Relaxed structures: amorphous Y52Zr48 oxide

A learned potential made each cell by melting and quenching, and DFT then relaxed it at 0 K.

A cell of the glass, with its volume free (O61Y18Zr17), relaxed in r2SCAN+rVV10:
96
Lattice="10.8549 0 0 0 10.8549 0 0 0 10.8549" pbc="T T T"
O 5.101 3.469 0.179
O 7.177 0.923 0.341
Y 8.998 5.285 0.267
O 5.051 8.966 0.257
Zr 9.819 8.705 0.668
O 1.833 6.396 0.927
O 10.576 3.93 1.049
O 10.049 10.804 1.005
Y 3.676 1.987 1.069
Y 8.939 2.016 1.12
O 7.342 6.572 1.174
O 1.817 0.514 1.486
O 7.61 3.879 1.533
Y 3.099 9.504 1.497
Y 5.568 5.105 1.634
O 0.818 8.906 1.596
O 2.46 3.687 1.916
O 9.858 6.821 1.979
Y 6.824 10.373 2.008
O 4.619 0.242 2.215
Zr 1.077 6.981 2.58
O 10.49 1.662 2.727
O 8.852 9.166 2.714
Zr 0.49 3.419 2.82
Zr 0.191 10.586 2.914
O 6.267 8.344 2.991
Zr 8.063 7.183 3.098
O 2.94 8.079 3.148
O 7.669 1.476 3.187
O 4.148 5.815 3.158
Zr 7.476 3.536 3.549
O 9.448 3.956 3.613
O 6.752 5.564 3.602
O 4.868 3.083 3.725
O 1.098 5.269 3.805
Zr 3.118 4.263 3.992
O 0.546 8.444 4.108
O 2.012 10.768 4.146
Zr 4.909 7.412 4.219
O 1.809 2.664 4.293
Y 4.122 0.873 4.359
O 10.158 0.086 4.814
O 4.378 9.519 4.808
O 8.987 6.844 4.874
Zr 2.327 8.903 5.03
Y 10.075 4.88 5.494
O 5.966 0.941 5.608
Y 8.297 1.184 5.609
O 7.51 3.337 5.571
Y 9.762 8.834 5.555
O 3.353 7.26 5.655
O 6.263 7.583 5.761
Y 1.065 1.213 5.924
O 3.542 4.423 5.899
Y 5.392 3.211 6.149
O 3.305 1.623 6.353
O 10.267 2.661 6.355
O 8.026 9.972 6.363
O 0.943 9.484 6.496
Y 5.81 9.714 6.496
O 0.752 5.725 6.772
O 8.936 5.281 7.343
Y 2.847 5.956 7.313
Zr 7.31 6.622 7.285
O 5.735 5.305 7.364
O 9.179 7.925 7.578
O 3.612 9.403 7.737
O 8.199 1.269 8.101
O 1.364 0.737 8.298
O 5.3 2.805 8.26
Y 9.409 3.121 8.361
Zr 10.494 6.499 8.366
O 6.481 8.25 8.44
Zr 1.555 9.406 8.431
Y 3.142 2.242 8.48
O 6.174 10.699 8.517
O 1.501 7.393 8.619
Y 8.396 9.87 8.618
O 3.232 4.5 8.948
Zr 5.621 4.635 9.335
O 10.631 4.767 9.422
O 7.314 6.004 9.371
Zr 4.519 9.95 9.444
Zr 6.559 1.668 9.453
O 7.55 3.484 9.608
O 10.619 9.731 9.556
O 4.437 1.023 9.979
O 10.102 1.922 10.088
O 9.761 7.179 10.2
O 2.539 9.931 10.188
O 2.046 2.34 10.396
Zr 0.739 0.691 10.475
Zr 6.528 7.587 10.451
O 5.027 6.163 10.613
Y 1.678 4.553 10.703
O 7.878 9.152 10.837

A cell of the glass, with its volume free (O66Y20Zr18), relaxed in r2SCAN+rVV10:
104
Lattice="11.2238 0 0 0 11.2238 0 0 0 11.2238" pbc="T T T"
O 7.075 3.989 0.016
O 2.11 9.747 0.139
Zr 5.97 1.161 0.179
O 7.399 10.983 0.192
Y 9.459 0.574 0.251
O 0.565 0.924 0.314
O 4.647 10.976 0.424
O 10.982 7.345 0.581
O 3.296 5.708 0.721
O 2.646 2.604 0.91
O 5.728 6.841 0.864
Y 6.281 9.118 1.001
Zr 0.569 2.894 1.257
Y 0.227 9.391 1.269
Y 2.638 0.305 1.377
O 8.594 5.752 1.528
O 9.909 2.322 1.759
Y 4.505 3.689 1.901
O 6.271 2.031 1.967
O 0.605 4.785 2.045
Y 8.046 3.629 2.174
O 9.733 10.758 2.17
O 7.775 8.307 2.342
O 4.548 9.02 2.428
Y 3.86 6.923 2.469
Y 10.469 6.443 2.605
O 1.808 7.738 2.557
O 6.199 4.704 2.92
O 1.244 10.453 3.027
O 1.528 2.156 3.086
O 3.936 0.357 3.171
O 10.536 8.556 3.27
O 3.365 4.985 3.534
Y 10.787 0.937 3.689
Y 7.401 6.595 3.72
Zr 8.636 9.583 3.659
O 9.182 5.059 3.86
O 6.603 10.434 3.963
O 8.16 2.477 4.105
Zr 4.636 9.917 4.15
Y 1.3 4.445 4.211
Zr 1.147 8.632 4.167
Y 6.337 1.41 4.342
O 4.621 2.831 4.251
O 5.279 6.865 4.251
Zr 2.904 1.509 4.613
O 0.497 6.441 4.601
Zr 5.087 4.898 4.845
O 10.863 3.018 4.889
O 8.478 8.158 5.015
O 9.533 10.931 4.973
O 3.105 8.909 5.199
O 1.186 0.76 5.436
Zr 8.908 3.835 5.44
O 4.292 0.328 5.631
O 7.077 5.037 5.577
O 2.4 3.095 5.881
O 0.606 8.717 6.326
O 6.775 1.569 6.563
Zr 0.425 2.148 6.731
O 4.478 5.102 6.695
Y 9.754 9.806 6.813
O 9.426 5.203 6.914
Y 11.116 6.533 6.859
O 2.185 6.555 6.976
O 9.636 2.559 7.064
O 0.639 4.295 7.242
Zr 2.482 8.531 7.161
Zr 2.719 4.62 7.467
Y 4.919 1.101 7.572
Y 7.571 6.132 7.597
O 6.415 7.98 7.59
O 10.836 0.315 7.773
O 9.441 7.88 7.762
Zr 8.224 1.511 8.138
O 8.088 10.645 8.141
O 7.624 3.675 8.276
O 4.139 2.998 8.42
O 2.025 10.172 8.369
O 4.985 10.395 8.446
O 1.302 2.121 8.633
Y 10.096 4.146 8.922
Zr 6.705 9.278 8.899
O 3.081 8.014 9.075
O 0.136 6.275 9.168
Zr 0.787 0.169 9.424
O 6.436 1.546 9.363
Zr 6.026 3.675 9.438
O 6.053 5.701 9.386
O 2.832 4.921 9.479
O 8.787 5.793 9.679
O 9.361 2.008 9.779
Y 9.903 7.805 9.869
Zr 3.557 9.908 9.928
O 2.894 0.743 10.033
Zr 2.748 2.801 10.073
Y 4.332 6.646 10.224
O 7.724 8.152 10.443
O 5.188 8.733 10.35
O 10.572 10.063 10.367
O 0.645 3.76 10.652
O 4.742 2.882 10.958
Y 1.243 5.841 11.033
Zr 7.429 6.065 11.185

A cell of the glass, with its volume free (O66Y20Zr18), relaxed in r2SCAN+rVV10:
104
Lattice="11.2262 0 0 0 11.2262 0 0 0 11.2262" pbc="T T T"
O 9.603 2.01 0.116
O 0.996 3.545 0.335
O 1.798 8.527 0.414
O 8.468 8.977 0.391
Y 3.207 10.568 0.432
O 4.308 1.515 0.635
O 7.217 6.443 0.721
Zr 8.752 11.177 0.703
O 7.178 1.442 0.817
O 3.576 4.417 0.789
Y 2.218 6.286 0.897
Zr 5.421 5.273 0.967
Y 9.461 6.752 1.145
Zr 8.375 3.368 1.186
O 4.502 7.097 1.167
O 5.205 9.718 1.305
O 10.629 10.816 1.288
Y 0.195 1.671 1.387
O 0.268 6.941 2.069
Y 5.686 0.588 2.283
O 2.662 9.835 2.446
O 6.416 4.332 2.549
Y 0.538 9.277 2.457
O 7.846 10.763 2.499
O 9.136 4.853 2.579
O 9.477 2.27 2.686
O 2.766 6.886 3.039
Zr 4.149 8.528 2.954
O 8.721 7.712 3.066
O 1.311 1.363 3.19
O 0.897 4.242 3.301
Zr 7.291 9.071 3.495
O 4.154 1.773 3.566
O 5.994 7.413 3.683
O 5.453 10.198 3.813
O 6.8 1.778 3.877
Zr 2.424 2.92 3.851
Y 7.643 5.887 3.98
Zr 1.019 6.328 3.971
Zr 5.497 3.308 4.138
Zr 10.224 3.722 4.097
O 3.756 4.427 4.093
O 10.608 10.634 4.196
Y 8.728 0.753 4.331
O 0.465 8.256 4.484
O 3.886 8.4 4.959
Zr 0.771 0.58 5.142
O 10.498 2.045 5.128
O 2.524 10.812 5.077
O 7.998 9.782 5.154
O 8.685 4.26 5.337
O 6.143 4.807 5.337
O 10.922 5.381 5.292
Y 4.539 0.221 5.442
Y 4.319 6.237 5.387
O 2.027 2.403 5.691
O 2.116 6.517 5.663
O 8.362 7.161 5.907
Y 10.019 9.017 5.867
Y 2.062 8.836 5.971
O 5.149 2.389 6.137
O 8.189 1.251 6.397
O 0.44 10.527 6.739
Y 7.184 3.166 6.759
Zr 9.522 5.698 6.799
O 5.515 10.15 6.994
Y 6.954 8.475 7.087
O 5.31 7.042 7.202
O 10.801 7.388 7.287
Y 3.397 2.85 7.504
O 3.43 5.1 7.508
O 3.238 0.548 7.628
Y 1.313 5.905 7.606
O 8.811 9.753 7.714
O 8.015 4.825 7.881
O 2.46 8.014 7.991
O 10.787 4.775 8.15
Zr 8.713 0.605 8.206
O 10.397 1.521 8.616
Zr 4.309 10.293 8.583
Y 1.125 0.41 8.743
O 7.256 2.002 8.785
Zr 4.117 6.677 8.767
O 1.736 2.709 9.047
O 7.644 7.686 9.185
O 11.073 9.889 9.429
O 4.413 2.891 9.505
O 4.763 8.509 9.527
O 2.492 10.097 9.615
Zr 9.262 8.91 9.661
Y 10.803 3.397 9.802
Y 7.54 5.477 9.826
O 2.133 6.357 9.84
Zr 1.205 8.39 9.768
O 8.326 10.858 9.993
O 5.294 11.193 9.98
O 5.369 5.885 10.111
Zr 5.945 1.893 10.358
O 10.544 7.49 10.423
Zr 2.809 2.775 10.891
O 6.666 3.798 11.143
O 9.259 4.682 11.065
O 1.75 0.974 11.156
Y 6.19 8.278 11.158

A cell of the glass, with its volume free (O66Y20Zr18), relaxed in r2SCAN+rVV10:
104
Lattice="11.117 0 0 0 11.117 0 0 0 11.117" pbc="T T T"
O 2.293 7.014 0.014
O 7.006 9.091 0.147
O 10.951 4.797 0.191
O 7.055 4.723 0.391
O 5.081 6.373 0.386
O 1.691 9.825 0.399
O 2.721 4.093 0.59
Zr 6.437 2.727 0.728
Y 2.472 0.77 0.779
O 4.664 1.536 0.779
Y 9.214 8.912 0.819
Zr 9.046 4.748 0.89
Zr 5.861 10.696 0.912
O 0.426 2.049 0.957
O 8.717 6.748 1.411
Zr 1.261 7.991 1.425
O 8.303 2.907 1.69
Y 6.571 7.243 1.66
Y 9.69 1.103 1.977
Y 3.953 5.359 2.012
Y 0.955 4.003 2.096
O 4.055 10.802 2.15
O 6.586 0.973 2.325
O 5.494 3.446 2.485
O 6.195 9.382 2.528
O 8.882 10.287 2.478
O 1.803 6.051 2.588
O 2.638 1.981 2.672
O 9.854 4.641 2.747
O 10.758 8.199 2.705
O 2.36 8.877 2.937
O 4.76 7.265 2.967
Zr 4.637 1.608 3.058
Zr 4.312 9.159 3.478
O 7.25 5.949 3.598
O 0.203 0.684 3.653
Y 7.695 3.592 3.75
Y 9.386 6.603 3.809
Zr 7.431 10.69 3.831
O 8.684 1.429 4.005
Y 0.681 9.673 4.185
O 1.106 3.7 4.277
O 3.788 5.096 4.306
O 5.326 0.031 4.393
Zr 1.735 1.741 4.543
Zr 1.99 6.067 4.687
O 7.543 8.879 4.771
O 3.809 2.171 5.067
O 11.106 6.02 5.143
Y 6.238 7.036 5.318
O 6.314 2.759 5.36
O 4.606 8.578 5.371
O 8.786 4.253 5.543
O 1.752 7.983 5.488
O 2.113 10.947 5.481
O 10.207 9.492 5.653
O 7.545 0.083 5.906
Y 9.835 0.934 5.899
Zr 4.078 4.1 6.113
O 8.789 7.072 6.095
Zr 5.633 0.981 6.2
O 0.648 2.056 6.309
Y 10.959 4.164 6.425
O 2.25 5.015 6.422
O 5.789 5.108 6.462
Y 11.039 7.608 6.745
Y 3.121 9.268 6.812
Zr 8.313 9.38 6.755
Zr 7.483 3.535 6.973
O 4.282 0.181 7.421
O 9.206 2.499 7.381
O 6.882 7.959 7.381
O 9.616 10.841 7.719
Y 2.068 1.192 7.839
O 3.748 2.867 7.771
O 6.579 1.884 7.888
O 10.357 5.754 8.011
Zr 8.428 6.598 8.068
O 1.336 7.859 8.433
O 4.416 8.396 8.423
O 9.496 8.355 8.35
O 7.127 10.353 8.441
O 7.51 4.797 8.54
O 1.98 10.286 8.54
O 1.233 4.004 9.051
O 4.063 5.452 9.068
Y 8.545 1.018 9.154
O 0.165 1.166 9.15
Zr 6.196 8.845 9.238
Y 11.008 9.933 9.337
Y 5.011 1.183 9.355
Zr 3.194 3.806 9.725
Y 0.707 6.228 9.742
O 7.18 7.044 9.716
O 2.84 1.692 9.92
Zr 5.897 5.407 9.87
Y 2.927 8.757 9.923
O 5.313 3.372 10.149
Zr 0 2.797 10.208
O 9.18 2.952 10.36
O 4.717 10.204 10.375
O 6.87 1 10.727
O 10.917 7.996 10.926
O 9.634 10.822 10.873
